Relaxed surfaces of BCrO3 (R-3c)

Miller indices refer to the conventional cell with roughly a = 4.6 Å, c = 14.2 Å. A slab's termination, or an adsorbate's site, needn't be the most stable one. Unless it was free, the lattice is the bulk crystal's, which may come from another functional.

A (10-14) slab with NH3 added as an adsorbate (B16Cr16H3NO48), relaxed in r2SCAN with the first 40 atoms held:
84
Lattice="4.5828 7.11 0 -4.5828 7.11 0 0 0 23.8321" pbc="T T F"
O 0.759 2.582 5.936
O -0.759 6.137 5.936
O 3.824 6.137 5.936
O 0.759 9.692 5.936
O -1.356 3.504 6.587
B 0.041 3.474 6.641
B -0.041 7.029 6.641
O -3.227 7.059 6.587
O 1.356 7.059 6.587
O -1.356 10.614 6.587
B 0.041 10.584 6.641
B -0.041 14.139 6.641
Cr -2.237 5.299 6.767
Cr 2.346 5.299 6.767
Cr -2.346 8.854 6.767
Cr 2.237 8.854 6.767
O 0.692 4.382 7.489
O -0.692 7.937 7.489
O 3.891 7.937 7.489
O 0.692 11.492 7.489
O -1.604 5.549 8.566
O 2.978 5.549 8.566
O -2.978 9.104 8.566
O 1.604 9.104 8.566
Cr -0.014 1.1 9.32
O -0.914 2.888 9.328
Cr 0.014 4.655 9.32
O -3.668 6.443 9.328
O 0.914 6.443 9.328
Cr -0.014 8.21 9.32
O -0.914 9.998 9.328
Cr 0.014 11.765 9.32
B -2.298 6.449 9.353
B 2.285 6.449 9.353
B -2.285 10.004 9.353
B 2.298 10.004 9.353
O 1.607 3.773 10.144
O -1.607 7.328 10.144
O 2.976 7.328 10.144
O 1.607 10.883 10.144
O 0.686 1.384 11.186
O -0.682 4.946 11.19
O 0.687 8.498 11.184
O -0.685 12.056 11.186
O -1.374 2.272 12.006
B -0.004 2.263 11.973
Cr -2.27 4.066 12.003
Cr 2.302 4.065 12.002
O -3.205 5.829 12.002
B -0.005 5.838 11.992
O 1.373 5.832 12.009
Cr -2.29 7.61 12.018
Cr 2.272 7.615 12.013
O -1.374 9.385 12.002
B -0.005 9.375 11.974
B 0.009 12.934 11.975
O 0.693 3.161 12.762
O -0.689 6.73 12.778
O 3.895 6.72 12.769
O 0.694 10.276 12.757
O -1.594 4.338 13.835
O -1.59 11.441 13.832
O -2.978 7.889 13.858
O 1.608 7.9 13.856
Cr 0.056 10.537 14.542
Cr 0.056 3.421 14.551
Cr -0.043 14.081 14.555
B -2.247 5.237 14.69
O 0.951 5.187 14.741
B 2.341 5.221 14.689
Cr -0.026 6.983 14.67
B -2.333 8.808 14.701
B 2.261 8.817 14.678
O 0.934 12.324 14.725
O -0.927 1.657 14.756
O -0.941 8.797 14.763
O 1.521 2.582 15.412
O -1.55 6.099 15.442
O 3.068 6.097 15.422
O 1.555 9.721 15.395
N 0.666 7.256 16.6
H 1.584 6.812 16.661
H 0.76 8.244 16.816
H 0.01 6.81 17.23

A (10-14) slab with NH3 added as an adsorbate (B16Cr16H3NO48), relaxed in HSE06+D4 with the first 40 atoms held:
84
Lattice="4.5828 7.11 0 -4.5828 7.11 0 0 0 23.8321" pbc="T T F"
O 0.759 2.582 5.936
O -0.759 6.137 5.936
O 3.824 6.137 5.936
O 0.759 9.692 5.936
O -1.356 3.504 6.587
B 0.041 3.474 6.641
B -0.041 7.029 6.641
O -3.227 7.059 6.587
O 1.356 7.059 6.587
O -1.356 10.614 6.587
B 0.041 10.584 6.641
B -0.041 14.139 6.641
Cr -2.237 5.299 6.767
Cr 2.346 5.299 6.767
Cr -2.346 8.854 6.767
Cr 2.237 8.854 6.767
O 0.692 4.382 7.489
O -0.692 7.937 7.489
O 3.891 7.937 7.489
O 0.692 11.492 7.489
O -1.604 5.549 8.566
O 2.978 5.549 8.566
O -2.978 9.104 8.566
O 1.604 9.104 8.566
Cr -0.014 1.1 9.32
O -0.914 2.888 9.328
Cr 0.014 4.655 9.32
O -3.668 6.443 9.328
O 0.914 6.443 9.328
Cr -0.014 8.21 9.32
O -0.914 9.998 9.328
Cr 0.014 11.765 9.32
B -2.298 6.449 9.353
B 2.285 6.449 9.353
B -2.285 10.004 9.353
B 2.298 10.004 9.353
O 1.607 3.773 10.144
O -1.607 7.328 10.144
O 2.976 7.328 10.144
O 1.607 10.883 10.144
O 0.685 1.386 11.166
O -0.68 4.948 11.17
O 0.686 8.5 11.165
O -0.683 12.059 11.166
B -0.006 2.269 11.944
B -0.008 9.381 11.946
B 0.012 12.94 11.947
O -1.373 2.277 11.978
Cr -2.269 4.07 11.978
Cr 2.304 4.069 11.976
O -3.205 5.834 11.974
B -0.001 5.843 11.963
O 1.374 5.837 11.981
Cr -2.291 7.614 11.992
Cr 2.273 7.62 11.986
O -1.374 9.39 11.974
O 0.693 3.168 12.723
O -0.689 6.736 12.738
O 3.897 6.727 12.731
O 0.692 10.283 12.719
O -1.593 4.343 13.799
O -2.98 7.895 13.821
O 1.608 7.909 13.813
O -1.585 11.447 13.794
Cr 0.057 3.432 14.501
Cr 0.057 10.547 14.492
Cr -0.044 14.092 14.506
B -2.247 5.25 14.643
B 2.341 5.231 14.639
Cr -0.025 6.995 14.615
B 2.261 8.829 14.627
O -0.93 1.669 14.702
O 0.954 5.196 14.682
B -2.332 8.82 14.653
O -0.943 8.811 14.704
O 0.935 12.336 14.673
O 1.549 9.729 15.338
O 1.518 2.593 15.355
O -1.545 6.112 15.383
O 3.068 6.11 15.363
N 0.677 7.268 16.531
H 1.601 6.837 16.575
H 0.767 8.252 16.755
H 0.041 6.809 17.169
